Relaxed structures: amorphous B62Al30Zn8 oxide

A learned potential made each cell by melting and quenching, and DFT then relaxed it at 0 K.

A cell of the glass, with its volume free (Al12B26O60Zn3), relaxed in r2SCAN+rVV10:
101
Lattice="10.8699 0 0 0 10.8699 0 0 0 10.8699" pbc="T T T"
B 9.632 4.577 0.107
Al 6.352 1.59 0.248
Al 9.565 1.719 0.286
O 1.996 2.388 0.298
O 10.353 3.364 0.358
B 3.707 0.263 0.57
O 2.305 8.068 0.591
O 4.88 0.896 0.677
O 6.472 3.217 0.967
O 6.522 7.078 0.959
O 7.982 1.526 1.101
O 9.576 5.464 1.105
Zn 1.066 10.512 1.135
Al 1.076 3.412 1.341
O 10.566 0.938 1.546
O 1.644 4.996 1.591
O 2.892 0.183 1.74
B 7.566 2.821 1.657
B 1.72 7.947 1.795
B 7.394 7.111 1.913
O 8.318 8.088 2.247
O 0.771 8.897 2.16
O 8.354 3.361 2.588
Al 9.023 4.942 2.649
B 2.165 5.645 2.65
B 0.109 1.451 2.8
O 2.031 7.012 2.762
O 0.611 2.687 2.863
O 7.539 5.971 2.853
B 7.949 9.145 3.015
O 6.764 9.736 3.017
Al 3.533 0.181 3.36
O 2.794 4.968 3.662
O 0.11 0.55 3.839
Zn 0.025 9.207 3.825
O 5.022 0.957 3.895
O 3.515 9.416 3.939
O 8.971 9.538 3.949
O 9.897 5.332 4.105
B 7.075 6.228 4.162
O 6.245 7.196 4.353
Al 6.27 10.72 4.352
O 2.683 1.065 4.665
O 4.26 3.498 4.814
B 3.45 4.563 4.766
O 7.775 0.544 4.9
B 2.756 8.97 4.946
B 8.778 10.567 4.931
O 7.74 5.444 5.184
B 9.211 5.413 5.231
O 1.459 9.503 5.188
Al 1.16 0.435 5.252
Al 4.166 1.862 5.313
O 3.267 8.028 5.827
O 5.741 9.784 5.809
Zn 5.326 7.821 5.87
O 9.711 10.416 5.937
O 3.278 5.289 5.971
O 9.605 5.523 6.522
O 5.015 1.039 6.627
O 0.829 1.214 6.747
O 5.513 5.915 6.69
O 0.786 6.669 6.716
Al 2.455 6.753 6.723
B 5.499 10.676 6.867
Al 7.206 5.54 7.005
O 2.823 2.467 7.134
B 4.36 5.229 7.108
B 10.426 6.465 7.192
B 9.527 10.716 7.268
O 7.689 7.129 7.461
B 1.642 1.849 7.591
O 8.537 0.679 7.69
O 4.598 3.957 7.65
O 7.636 4.112 7.929
O 3.528 6.127 8.028
B 3.685 3.072 8.072
O 10.347 10.029 8.12
O 5.754 10.153 8.111
O 9.927 7.104 8.277
B 8.558 7.341 8.505
O 2.898 8.167 8.737
B 3.916 7.237 8.848
O 1.343 1.921 8.936
B 8.332 1.111 8.995
B 8.388 3.785 8.977
B 6.282 10.439 9.32
O 8.663 2.458 9.418
O 3.516 2.796 9.398
O 5.09 7.283 9.437
B 10.453 10.36 9.43
O 6.942 0.872 9.512
O 8.121 7.777 9.687
O 8.966 4.734 9.795
O 9.471 0.373 9.947
B 2.293 2.35 9.87
Al 2.288 9.094 10.059
O 0.633 9.901 10.157
Al 6.482 7.903 10.288
O 3.217 10.551 10.325
O 6.303 9.648 10.369

A cell of the glass, with its volume free (Al13B25O60Zn3), relaxed in r2SCAN+rVV10:
101
Lattice="10.5139 0 0 0 10.5139 0 0 0 10.5139" pbc="T T T"
O 7.698 8.768 0.01
Al 6.321 1.824 0.115
O 3.311 8.88 0.202
O 7.907 2.969 0.278
B 3.538 2.205 0.394
O 2.121 6.215 0.455
B 6.524 9.415 0.608
O 7.446 6.462 0.738
O 5.537 8.368 0.702
B 6.134 5.797 0.857
B 4.255 8.366 1.093
O 10.038 7.016 1.233
B 8.802 3.09 1.421
Al 0.083 8.735 1.528
O 2.768 4.302 1.594
B 2.374 5.591 1.675
O 6.216 1.696 1.839
O 3.38 2.092 1.759
O 1.061 0.133 1.894
O 9.201 1.927 1.914
O 9.06 4.328 1.87
Al 8.782 6.006 1.923
O 6.725 9.872 2.046
O 5.733 5.633 2.126
B 2.559 3.098 2.21
O 3.894 7.895 2.304
O 1.606 8.541 2.48
B 6.339 0.605 2.576
O 9.432 9.572 2.554
Al 10.07 0.724 2.736
B 1.86 9.917 2.695
O 2.254 6.264 2.845
B 2.653 7.619 2.95
O 1.507 2.912 3.012
Zn 7.822 8.68 3.2
O 8.413 6.738 3.448
O 2.674 10.25 3.726
Al 5.634 5.995 3.819
O 6.1 0.655 3.932
O 0.244 1.299 4.231
B 1.153 2.276 4.178
O 5.782 7.672 4.405
O 2.806 7.969 4.451
O 4.2 5.415 4.703
B 6.598 1.537 4.848
O 6.812 5.073 4.806
B 2.906 9.361 4.777
Al 8.412 5.753 4.975
O 7.97 1.454 5.11
O 7.525 8.982 5.24
O 1.777 2.805 5.286
O 9.809 4.777 5.343
B 6.287 8.322 5.445
Al 2.998 6.429 5.473
O 5.812 2.349 5.615
O 9.833 8.923 5.614
B 8.656 8.251 5.732
O 1.488 5.696 5.832
Zn 5.32 4.305 5.851
B 0.479 4.85 5.94
O 3.17 9.799 5.999
O 8.455 7.02 6.182
B 8.216 0.865 6.329
B 1.465 2.67 6.601
B 10.11 9.814 6.646
O 9.466 0.503 6.728
O 5.761 8.478 6.726
O 3.754 7.07 6.924
O 0.677 3.778 7.071
O 7.151 0.71 7.178
Al 3.106 0.422 7.324
O 1.9 1.684 7.373
Al 5.87 2.114 7.416
B 4.6 7.976 7.351
O 0.424 9.407 7.6
O 5.104 3.76 7.671
O 4.682 0.891 7.827
Zn 6.103 10.054 8.357
O 4.549 8.553 8.644
O 8.817 3.897 8.689
Al 0.011 4.129 8.717
O 2.615 9.899 8.751
O 6.87 2.456 8.939
Al 0.851 9.982 9.149
O 2.985 4.842 9.153
O 0.743 5.76 9.152
Al 4.622 4.248 9.29
O 8.762 7.018 9.34
B 7.956 3.179 9.396
B 3.504 9.085 9.396
O 0.341 0.977 9.745
B 2.049 5.531 9.759
B 1.161 2.015 9.983
O 0.694 3.289 10.038
Al 10.365 7.075 9.974
O 2.54 1.83 10.091
O 5.599 5.347 10.225
O 6.198 0.055 10.256
O 4.711 2.701 10.327
B 7.909 7.453 10.283
O 0.443 8.714 10.272

A cell of the glass, with its volume free (Al12B26O61Zn4), relaxed in r2SCAN+rVV10:
103
Lattice="10.8408 0 0 0 10.8408 0 0 0 10.8408" pbc="T T T"
O 4.726 5.148 0.123
O 7.53 8.017 0.13
O 2.016 4.83 0.439
B 2.719 7.284 0.427
O 4.043 2.725 0.895
Al 5.778 2.339 0.968
B 8.321 3.731 0.966
O 7.02 3.52 1.142
B 4.777 6.113 1.098
O 1.619 7.762 1.111
O 3.866 7.122 1.165
B 9.836 9.343 1.167
B 0.963 4.739 1.254
B 7.616 8.611 1.341
O 0.09 10.384 1.282
O 2.303 0.424 1.462
B 0.462 7.189 1.474
O 8.53 9.621 1.645
O 0.589 3.485 1.705
O 0.258 5.85 1.712
O 10.232 8.022 1.813
O 5.732 5.98 2.073
B 1.248 10.583 2.062
O 9.078 3.698 2.213
B 10.293 3.001 2.289
O 6.894 8.087 2.395
O 5.576 1.411 2.542
Zn 3.333 1.817 2.523
B 6.757 6.715 2.55
O 10.32 1.847 2.978
O 7.811 6.122 3.206
O 1.261 10.167 3.325
Zn 9.156 7.467 3.471
B 5.999 1.695 3.816
Zn 8.093 4.307 3.839
O 6.499 3.073 3.999
O 2.212 1.827 4.152
O 4.192 3.422 4.286
O 9.399 9.281 4.299
Al 0.495 1.94 4.361
B 5.442 3.895 4.388
Al 0.285 9.652 4.62
O 0.285 3.633 4.843
O 5.773 5.132 4.817
O 5.892 0.958 4.931
O 5.34 7.395 5.036
O 7.231 8.857 5.117
B 8.375 9.578 5.145
O 9.798 6.734 5.231
O 1.172 5.85 5.323
B 0.327 6.943 5.325
O 0.854 8.193 5.321
O 10.758 0.469 5.381
Al 3.118 2.626 5.422
B 1.118 4.496 5.435
B 5.008 6.087 5.464
B 6.474 7.858 5.586
B 9.459 0.754 5.822
O 8.439 4.305 5.783
O 9.179 2.066 5.889
O 8.498 10.65 6.01
O 2.166 3.939 6.227
B 8.678 3.182 6.467
O 4.183 5.809 6.457
Al 5.446 1.379 6.607
O 3.786 1.709 6.658
Zn 8.649 6.09 6.664
O 6.898 7.129 6.759
O 6.387 2.762 7.062
Al 2.939 5.069 7.415
O 5.671 8.903 7.666
B 6.038 7.572 7.834
O 8.515 3.171 7.901
B 7.045 3.392 8.032
O 1.752 6.176 7.964
O 5.745 0.393 8.141
B 6.347 9.949 8.22
O 9.692 5.494 8.268
O 9.17 7.704 8.432
O 3.738 4.342 8.845
B 10.038 6.722 8.792
O 5.639 6.817 8.818
O 6.677 4.306 8.905
O 7.498 9.884 8.862
O 0.475 3.454 8.969
Al 9.662 3.941 9.109
B 1.581 6.735 9.163
Al 5.261 5.207 9.3
B 5.439 0.817 9.566
B 0.838 2.304 9.58
O 0.275 6.929 9.621
Al 8.432 8.693 9.653
O 10.736 1.338 9.799
O 1.771 10.168 9.801
O 2.674 7.09 9.926
O 2.18 2.188 10.024
O 4.397 0.198 10.106
O 6.218 1.688 10.2
Al 0.209 10.549 10.277
Al 2.77 0.505 10.522
Al 3.177 3.746 10.527
O 9.825 9.32 10.501
O 9.036 3.943 10.694

A cell of the glass, with its volume free (Al13B25O60Zn3), relaxed in r2SCAN+rVV10:
101
Lattice="10.4815 0 0 0 10.4815 0 0 0 10.4815" pbc="T T T"
O 1.343 4.684 0.052
O 2.541 7.529 0.052
O 4.653 10.136 0.132
O 7.282 6.422 0.208
B 5.943 9.788 0.184
B 3.876 0.839 0.32
O 10.208 7.292 0.251
O 7.009 0.163 0.366
O 0.552 1.297 0.401
B 7.313 7.784 0.44
O 6.057 4.5 0.54
O 10.325 9.571 0.71
B 9.626 8.378 0.754
B 10.122 0.429 0.884
B 6.851 5.54 1.141
O 8.294 8.4 1.156
B 7.658 0.938 1.26
Al 5.68 2.912 1.282
O 2.488 3.09 1.307
B 1.585 4.104 1.278
O 8.978 0.959 1.47
O 3.656 1.052 1.785
Zn 2.634 8.05 1.884
O 6.904 1.857 2.06
B 3.218 2.388 2.26
O 1.023 4.672 2.359
O 6.955 5.588 2.444
O 4.395 8.593 2.489
O 4.541 3.132 2.59
O 1.15 7.996 2.913
Zn 4.523 10.422 3.166
O 0.713 10.348 3.261
B 4.855 7.669 3.36
O 2.687 2.241 3.647
B 0.605 9.012 3.58
O 6.51 10.304 3.612
B 0.781 4.476 3.703
O 4.159 6.603 3.721
Al 7.34 6.399 3.896
O 6.224 7.887 3.866
Al 7.08 1.628 3.965
O 8.957 6.903 4.037
O 10.334 3.565 4.082
Al 1.72 0.854 4.226
O 7.086 3.373 4.202
B 6.818 9.147 4.279
Al 4.268 2.908 4.353
O 1.513 5.276 4.57
O 3.115 10.263 4.552
O 10.375 8.683 4.762
O 8.674 1.349 4.855
Al 3.226 5.684 4.873
O 5.348 1.637 4.954
B 9.683 7.522 4.969
B 6.893 4.103 5.285
O 4.088 4.266 5.305
O 6.798 5.476 5.263
O 7.688 9.083 5.288
Al 10.045 2.591 5.483
O 0.863 1.363 5.686
B 3.395 9.884 5.881
Al 8.46 0 5.993
O 4.71 9.737 6.216
O 2.786 6.6 6.338
O 9.775 6.957 6.294
Al 5.418 0.784 6.575
O 6.756 3.687 6.619
Zn 0.969 5.761 6.573
O 0.368 3.896 6.697
O 5.099 6.714 6.802
O 2.386 9.844 6.756
O 7.156 0.784 6.922
O 9.806 10.116 7.097
Al 1.042 0.339 7.173
Al 6.31 5.505 7.162
B 3.84 6.844 7.211
O 9.176 2.543 7.263
B 8.768 7.013 7.339
Al 7.468 2.401 7.618
O 7.915 6.054 7.589
B 10.111 3.476 7.75
B 9.908 8.997 7.934
O 4.891 1.641 8.006
O 8.817 8.178 8.083
O 3.455 7.207 8.486
O 0.618 8.832 8.517
O 0.991 1.336 8.56
O 0.847 5.972 8.644
O 5.572 4.881 8.666
O 10.157 3.91 9.028
B 5.501 2.048 9.139
O 6.815 2.422 9.214
B 0.611 4.848 9.424
Al 1.011 7.487 9.585
B 1.455 1.161 9.823
B 3.558 6.938 9.797
B 5.324 5.194 9.896
O 2.752 0.846 10.007
O 4.838 2.081 10.41
O 4.405 6.065 10.434
O 6.218 8.453 10.473

A cell of the glass, with its volume free (Al12B26O60Zn3), relaxed in r2SCAN+rVV10:
101
Lattice="10.7251 0 0 0 10.7251 0 0 0 10.7251" pbc="T T T"
B 3.139 0.817 0.048
Al 7.167 9.224 0.163
O 5.692 2.716 0.322
O 4.008 7.298 0.374
O 7.43 7.463 0.533
Al 4.321 9.031 0.667
O 0.864 6.221 0.766
B 10.214 6.354 0.878
O 3.779 1.544 1.165
B 5.208 1.89 1.212
O 5.155 5.305 1.229
B 4.131 6.294 1.213
O 1.871 3.721 1.273
O 5.902 9.918 1.277
O 8.417 9.465 1.604
Al 1.688 5.325 2.025
O 9.633 6.751 2.031
Al 8.24 7.742 2.116
O 5.896 1.326 2.245
Al 2.576 2.441 2.221
O 9.075 0.969 2.295
O 3.306 5.989 2.31
O 3.636 9.132 2.309
B 5.773 10.69 2.417
B 8.957 10.387 2.554
O 1.68 1.284 3.051
O 9.715 3.82 3.096
Al 4.796 5.111 3.149
O 3.669 3.442 3.232
Al 9.412 2.168 3.539
O 0.931 5.152 3.546
O 5.591 6.615 3.548
B 4.119 9.512 3.489
O 6.184 4.027 3.581
O 5.381 10.158 3.595
B 10.36 4.786 3.8
O 7.592 7.779 3.811
O 9.287 9.812 3.757
B 6.981 3.163 4.003
B 1.031 1.025 4.24
O 7.815 2.308 4.401
B 6.524 7.005 4.406
O 10.635 1.648 4.626
B 3.394 3.65 4.562
O 3.451 9.402 4.675
O 9.682 5.483 4.818
O 3.958 4.87 4.943
Al 8.609 8.778 4.934
O 1.547 0.06 5.09
B 2.161 9.586 5.07
O 2.659 2.893 5.355
B 10.24 6.471 5.576
O 1.437 8.537 5.598
O 6.574 6.801 5.746
O 9.578 7.641 5.813
O 3.064 6.84 5.862
B 1.762 7.244 5.859
B 3.527 5.597 6.093
O 0.785 6.316 6.122
O 4.227 1.415 6.263
B 3.001 2.057 6.41
O 7.968 9.507 6.42
O 5.755 10.348 6.559
B 4.528 0.184 6.764
B 7.051 10.417 6.917
O 3.656 5.005 7.282
Al 6.938 6.175 7.296
O 2.193 1.998 7.444
O 6.905 4.435 7.494
O 3.53 10.255 7.46
O 7.49 0.604 7.848
Zn 9.091 8.384 7.774
O 4.454 8.116 8.016
B 3.428 9.009 8.003
O 8.44 6.609 8.149
O 0.642 10.379 8.432
O 2.246 8.542 8.488
B 0.972 9.084 8.545
Al 1.278 1.222 8.641
O 8.689 3.352 8.647
B 7.56 4.085 8.608
B 3.216 4.891 8.592
O 0.012 8.125 8.739
O 6.19 6.849 8.844
O 1.871 5.004 8.93
B 8.182 0.26 8.985
B 5.403 7.954 8.968
O 0.089 2.477 9.148
B 9.448 2.364 9.157
Zn 0.585 6.382 9.291
O 4.104 4.498 9.523
O 8.116 9.699 9.464
O 8.918 1.193 9.64
O 7.149 4.691 9.867
Al 7.873 6.402 9.864
O 5.607 8.899 9.935
O 2.238 1.57 10.106
Zn 1.49 3.528 10.155
O 9.569 6.074 10.415
Al 5.506 4.343 10.501
O 3.414 10.282 10.545

A cell of the glass, with its volume free (Al12B26O61Zn4), relaxed in r2SCAN+rVV10:
103
Lattice="10.5718 0 0 0 10.5718 0 0 0 10.5718" pbc="T T T"
O 1.839 8.383 0.147
B 4.182 1.394 0.295
O 4.549 0.107 0.397
O 3.825 6.703 0.467
O 5.106 2.378 0.598
B 4.995 3.733 0.64
O 10.117 8.033 0.568
B 5.836 10.294 0.744
O 8.805 0.684 0.935
O 9.496 3.447 0.999
B 0.867 8.086 0.987
B 6.375 5.658 1.221
Al 2.028 2.456 1.422
Al 8.672 7.299 1.403
O 5.751 4.427 1.539
B 4.468 7.237 1.58
O 7.765 5.716 1.675
O 2.44 4.142 1.888
O 5.771 6.889 1.872
O 6.074 9.678 1.891
Al 9.573 1.844 1.956
Al 8.956 4.579 2.228
O 0.659 1.862 2.37
O 10.019 6.012 2.39
O 1.006 7.813 2.368
O 3.873 8.131 2.366
O 3.202 1.619 2.536
O 8.173 8.314 2.768
B 0.233 6.928 3.04
B 2.375 4.665 3.136
Al 6.332 8.564 3.17
O 8.752 3.194 3.273
O 8.933 0.93 3.47
B 3.272 0.805 3.557
O 2.934 5.85 3.608
Al 8.604 9.764 3.729
Al 3.583 7.434 3.942
B 8.32 2.096 4.017
O 2.092 0.182 4.108
O 1.555 4.024 4.084
Zn 1.162 2.113 4.242
O 4.379 0.644 4.372
O 0.14 6.987 4.429
O 5.396 7.574 4.404
O 6.988 9.816 4.445
O 9.987 9.318 4.73
O 2.735 8.58 4.928
O 7.448 2.075 4.986
B 2.237 9.791 5.118
B 10.514 8.141 5.208
Zn 1.106 5.247 5.399
Al 6.793 0.595 5.643
B 4.32 1.307 5.609
O 10.472 2.062 5.717
B 5.748 7.137 5.702
O 3.178 2.024 5.881
O 7.054 7.18 6.098
Zn 10.26 0.199 6.443
O 5.353 1.14 6.433
O 1.741 10.197 6.379
O 4.712 6.742 6.454
O 0.255 8.114 6.499
B 10.065 3.018 6.605
O 10.364 4.376 6.571
O 8.168 0.002 6.72
O 1.942 6.369 6.657
O 3.635 4.143 6.77
B 2.979 2.972 6.918
Al 3.511 5.774 7.203
B 1.141 7.349 7.341
B 7.634 7.088 7.401
B 7.659 9.499 7.382
O 9.228 2.698 7.648
O 6.299 9.473 7.626
O 8.428 8.399 7.691
B 2.1 9.749 7.682
O 8.335 5.996 7.819
O 2.074 2.735 7.882
O 2.1 8.367 7.976
Al 9.883 5.282 8.06
O 10.491 0.829 8.411
O 0.333 6.74 8.378
B 5.686 8.531 8.42
B 9.347 1.604 8.484
O 6.451 7.296 8.488
O 2.367 0.01 8.653
O 3.372 6.183 8.941
Al 1.646 1.579 9.107
O 4.579 8.647 9.106
Zn 9.614 7.924 9.24
O 8.303 1.389 9.302
O 10.068 4.55 9.591
Al 3.04 7.955 9.553
B 6.912 6.864 9.771
B 3.889 5.649 10.115
O 4.172 4.355 10.274
O 6.283 5.852 10.341
B 7.994 0.667 10.433
O 0.714 2.6 10.358
B 10.308 3.555 10.424
O 7.898 7.579 10.36
O 6.813 10.56 10.366
O 2.879 1.748 10.547
